Relaxed crystal structures

Mn2CoRhAs2 (Pm), relaxed in r2SCAN:
{"group": "Pm", "cell": {"a": 6.297, "b": 3.664, "c": 11.035, "beta": 90.53}, "sites": [["Mn", "1a", 0, 0, 0], ["Mn", "1a", -0.0116, 0, 0.4071], ["Mn", "1a", 0.0979, 0, 0.6981], ["Mn", "1a", 0.4882, 0, 0.4897], ["Mn", "1a", 0.4928, 0, 0.9096], ["Mn", "1a", 0.6024, 0, 0.2019], ["Co", "1b", 0.3249, 0.5, 0.3304], ["Co", "1b", 0.4296, 0.5, 0.6984], ["Co", "1b", 0.9392, 0.5, 0.2057], ["Rh", "1b", 0.3245, 0.5, 0.0741], ["Rh", "1b", 0.8206, 0.5, 0.8315], ["Rh", "1b", 0.8221, 0.5, 0.5713], ["As", "1a", 0.187, 0, 0.2134], ["As", "1a", 0.6671, 0, 0.6998], ["As", "1b", 0.2031, 0.5, 0.8631], ["As", "1b", 0.2037, 0.5, 0.5298], ["As", "1b", 0.6925, 0.5, 0.3615], ["As", "1b", 0.7074, 0.5, 0.042]]}
